Relaxed structures: C2/m NbSb2(10-1) on P63/mmc Cr2AlC(0001)

2 cells of NbSb2(10-1) on 10 of Cr2AlC(0001), with [010] along [5-4-10]; the film is strained by +3.6% and −3.5% in the plane and +0.5% along its normal. The learned potential PET-MAD placed the film on the substrate, for up to three pairs of terminations. DFT then relaxed up to 6 Å on each side of the interface, with the rest of the substrate held and the rest of the film rigid, and the same atoms of each slab alone.

The interface (20 Al, 20 C, 40 Cr, 12 Nb and 24 Sb atoms), relaxed in r2SCAN+rVV10:
116
Lattice="-1.4121 7.3376 0 -8.4727 -4.8917 0 0 0 38.4" pbc="T T F"
Al -8.477 -3.255 7.484
Al -5.653 -3.255 7.484
Al -7.065 -0.809 7.484
Al -4.241 -0.809 7.484
Al -1.417 -0.809 7.484
Al -8.477 1.637 7.484
Al -5.653 1.637 7.484
Al -2.829 1.637 7.484
Al -4.241 4.082 7.484
Al -1.417 4.082 7.484
Cr -7.061 -4.074 9.66
Cr -8.473 -1.628 9.66
Cr -5.649 -1.628 9.66
Cr -2.824 -1.628 9.66
Cr -7.061 0.818 9.66
Cr -4.237 0.818 9.66
Cr -1.412 0.818 9.66
Cr -5.649 3.264 9.66
Cr -2.824 3.264 9.66
Cr -1.412 5.71 9.66
C -7.061 -2.442 10.717
C -4.236 -2.442 10.717
C -8.473 0.004 10.717
C -5.649 0.004 10.717
C -2.824 0.004 10.717
C 0 0.004 10.717
C -7.061 2.45 10.717
C -4.236 2.45 10.717
C -1.412 2.45 10.717
C -2.824 4.895 10.717
Cr -8.472 -3.258 11.799
Cr -5.647 -3.259 11.799
Cr -7.06 -0.813 11.799
Cr -4.235 -0.813 11.799
Cr -1.411 -0.813 11.799
Cr -8.472 1.633 11.799
Cr -5.647 1.633 11.799
Cr -2.823 1.633 11.799
Cr -4.235 4.079 11.799
Cr -1.411 4.079 11.799
Al -7.061 -4.065 13.872
Al -8.486 -1.622 13.873
Al -5.644 -1.63 13.872
Al -2.833 -1.632 13.876
Al -7.054 0.821 13.869
Al -4.234 0.815 13.881
Al -1.422 0.817 13.876
Al -5.645 3.261 13.875
Al -2.827 3.26 13.876
Al -1.421 5.704 13.877
Cr -8.499 -3.244 15.945
Cr -7.06 -0.815 15.946
Cr -8.464 1.641 15.931
Cr -4.237 -0.821 15.97
Cr -1.432 -0.804 15.959
Cr -5.647 1.637 15.968
Cr -2.808 1.643 15.978
Cr -7.029 4.08 15.95
Cr -4.236 4.09 15.965
Cr -1.43 4.067 15.974
C -7.058 -2.439 17.001
C -8.482 0 16.992
C -5.663 -0.005 17.047
C -0.013 0.016 17.003
C -4.232 2.458 17.049
C -4.227 -2.432 17.068
C -2.817 0.012 17.05
C -7.026 2.445 17.052
C -1.411 2.451 17.085
C -2.839 4.882 17.059
Cr -7.05 -4.071 17.957
Cr -4.241 0.803 18.013
Cr -1.432 5.732 18.01
Cr -8.454 -1.629 18.105
Cr -5.684 -1.614 18.054
Cr -2.807 -1.618 18.121
Cr -7.099 0.798 18.058
Cr -1.39 0.824 18.149
Cr -5.6 3.302 18.086
Cr -2.845 3.254 18.108
Sb -8.688 0.134 20.129
Sb -8.065 -3.581 20.154
Sb -4.188 4.178 20.276
Sb -3.412 0.622 20.378
Nb -2.571 6.437 21.109
Nb -1.801 2.857 21.162
Nb -7.369 -1.582 21.94
Nb -8.04 2.108 21.939
Sb -5.596 0.607 22.33
Sb -6.328 4.305 22.317
Sb -0.355 1.189 23.171
Sb -1.056 4.885 23.174
Sb -2.561 -0.965 23.779
Sb -3.259 2.711 23.785
Sb -6.389 -1.515 24.573
Sb -7.092 2.154 24.576
Nb -4.709 0.647 25.12
Nb -5.409 4.311 25.115
Nb -1.743 1.046 25.751
Nb -2.449 4.715 25.751
Sb -8.565 -1.671 26.358
Sb -9.271 1.998 26.358
Sb -3.143 -1.018 27.053
Sb -3.849 2.65 27.053
Sb -6.168 0.507 27.669
Sb -6.874 4.176 27.669
Sb -0.851 1.136 28.658
Sb -1.557 4.805 28.658
Nb -7.513 -1.566 29.002
Nb -8.219 2.103 29.002
Nb -4.592 -1.145 29.508
Nb -5.298 2.524 29.508
Sb -3.09 1.019 30.464
Sb -3.796 4.688 30.464
Sb -6.042 -3.234 30.953
Sb -6.748 0.434 30.953

The strained slab of C2/m NbSb2(10-1) alone (12 Nb and 24 Sb atoms), relaxed in r2SCAN+rVV10:
36
Lattice="-1.4121 7.3376 0 -8.4727 -4.8917 0 0 0 25.6" pbc="T T F"
Sb -8.113 -3.566 7.342
Sb -8.819 0.103 7.342
Sb -3.345 0.726 7.835
Sb -4.051 4.394 7.835
Nb -1.807 2.894 8.656
Nb -2.513 6.563 8.656
Nb -7.313 -1.562 9.217
Nb -8.019 2.107 9.217
Sb -5.545 0.615 9.634
Sb -6.251 4.284 9.634
Sb -0.251 1.248 10.545
Sb -0.957 4.916 10.545
Sb -2.524 -0.906 11.176
Sb -3.23 2.763 11.176
Sb -6.37 -1.471 11.912
Sb -7.076 2.198 11.912
Nb -4.688 0.69 12.469
Nb -5.394 4.359 12.469
Nb -1.707 1.091 13.111
Nb -2.413 4.76 13.111
Sb -8.529 -1.626 13.718
Sb -9.235 2.043 13.718
Sb -3.107 -0.973 14.413
Sb -3.813 2.696 14.413
Sb -5.426 -3.116 15.029
Sb -6.132 0.553 15.029
Sb -0.814 1.182 16.018
Sb -1.52 4.85 16.018
Nb -7.476 -1.52 16.362
Nb -8.182 2.148 16.362
Nb -4.556 -1.099 16.868
Nb -5.262 2.569 16.868
Sb -3.054 1.064 17.824
Sb -3.76 4.733 17.824
Sb -6.005 -3.189 18.313
Sb -6.712 0.48 18.313

The interface (20 Al, 20 C, 40 Cr, 12 Nb and 24 Sb atoms), relaxed in r2SCAN+rVV10:
116
Lattice="-1.4121 7.3376 0 -8.4727 -4.8917 0 0 0 38.4" pbc="T T F"
Cr -8.47 -3.261 7.496
Cr -7.058 -0.815 7.496
Cr -4.234 -0.815 7.496
Cr -8.47 1.631 7.496
Cr -5.646 1.631 7.496
Cr -2.822 1.631 7.496
Cr -7.058 4.077 7.496
Cr -4.234 4.077 7.496
Cr -1.41 4.077 7.496
Cr -2.822 6.523 7.496
C -8.471 -4.89 8.507
C -7.059 -2.445 8.507
C -4.235 -2.445 8.507
C -8.471 0.001 8.507
C -5.647 0.001 8.507
C -2.823 0.001 8.507
C -7.059 2.447 8.507
C -4.235 2.447 8.507
C -1.41 2.447 8.507
C -2.823 4.893 8.507
Cr -8.469 -1.629 9.601
Cr -5.645 -1.629 9.601
Cr -7.057 0.816 9.601
Cr -4.232 0.816 9.601
Cr -1.408 0.816 9.601
Cr -8.469 3.262 9.601
Cr -5.645 3.262 9.601
Cr -2.82 3.262 9.601
Cr -4.232 5.708 9.601
Cr -1.408 5.708 9.601
Al -8.473 -3.261 11.7
Al -5.648 -3.261 11.7
Al -7.061 -0.815 11.7
Al -4.236 -0.815 11.7
Al -1.412 -0.815 11.7
Al -8.473 1.631 11.7
Al -5.649 1.631 11.7
Al -2.824 1.631 11.7
Al -4.236 4.076 11.7
Al -1.412 4.076 11.7
Cr -7.056 -4.07 13.779
Cr -8.467 -1.62 13.77
Cr -5.646 -1.627 13.786
Cr -2.834 -1.629 13.781
Cr -7.057 0.822 13.782
Cr -4.247 0.818 13.773
Cr -1.415 0.819 13.76
Cr -5.659 3.269 13.787
Cr -2.842 3.274 13.764
Cr -1.416 5.713 13.774
C -7.059 -2.438 14.846
C -8.475 0.006 14.844
C -2.832 0.007 14.837
C -0.003 -0.001 14.837
C -4.248 2.454 14.844
C -1.42 2.455 14.816
C -2.837 4.9 14.845
C -4.236 -2.439 14.869
C -5.636 0.005 14.856
C -7.061 2.45 14.86
Cr -8.483 -3.257 15.891
Cr -5.655 -3.252 15.939
Cr -7.046 -0.8 15.92
Cr -4.228 -0.807 15.94
Cr -1.422 -0.8 15.908
Cr -8.473 1.633 15.922
Cr -5.648 1.632 15.941
Cr -2.831 1.646 15.873
Cr -4.245 4.077 15.94
Cr -1.425 4.077 15.892
Al -8.426 -1.638 17.79
Al -7.126 -4.073 17.912
Al -1.495 0.852 17.852
Al -5.71 3.237 17.918
Al -1.454 5.696 17.884
Al -5.637 -1.578 17.971
Al -7.097 0.835 17.995
Al -4.189 0.867 17.977
Al -2.843 3.232 17.976
Al -4.151 5.653 18.019
Sb -0.193 0.13 20.095
Sb -0.944 3.737 20.125
Sb -4.34 -0.728 20.31
Sb -4.935 3.099 20.442
Nb -2.649 1.533 20.869
Nb -3.291 5.31 21.053
Nb -8.155 -2.817 21.988
Nb -8.832 0.824 21.959
Sb -7.131 3.037 22.321
Sb -6.429 -0.643 22.35
Sb -1.198 -0.028 23.113
Sb -1.905 3.594 23.104
Sb -4.07 1.456 23.75
Sb -4.774 5.138 23.753
Sb -7.192 -2.766 24.605
Sb -7.907 0.902 24.59
Nb -5.515 -0.602 25.101
Nb -6.217 3.064 25.089
Nb -2.567 -0.197 25.726
Nb -3.273 3.471 25.726
Sb -0.916 1.977 26.333
Sb -1.622 5.646 26.333
Sb -3.967 -2.262 27.028
Sb -4.673 1.407 27.028
Sb -6.991 -0.736 27.644
Sb -7.698 2.933 27.644
Sb -1.674 -0.107 28.633
Sb -2.38 3.562 28.633
Nb -8.336 -2.809 28.976
Nb -9.042 0.86 28.976
Nb -5.416 -2.388 29.483
Nb -6.122 1.281 29.483
Sb -3.914 -0.224 30.439
Sb -4.62 3.444 30.439
Sb -7.572 -0.809 30.927
Sb -8.277 2.86 30.927
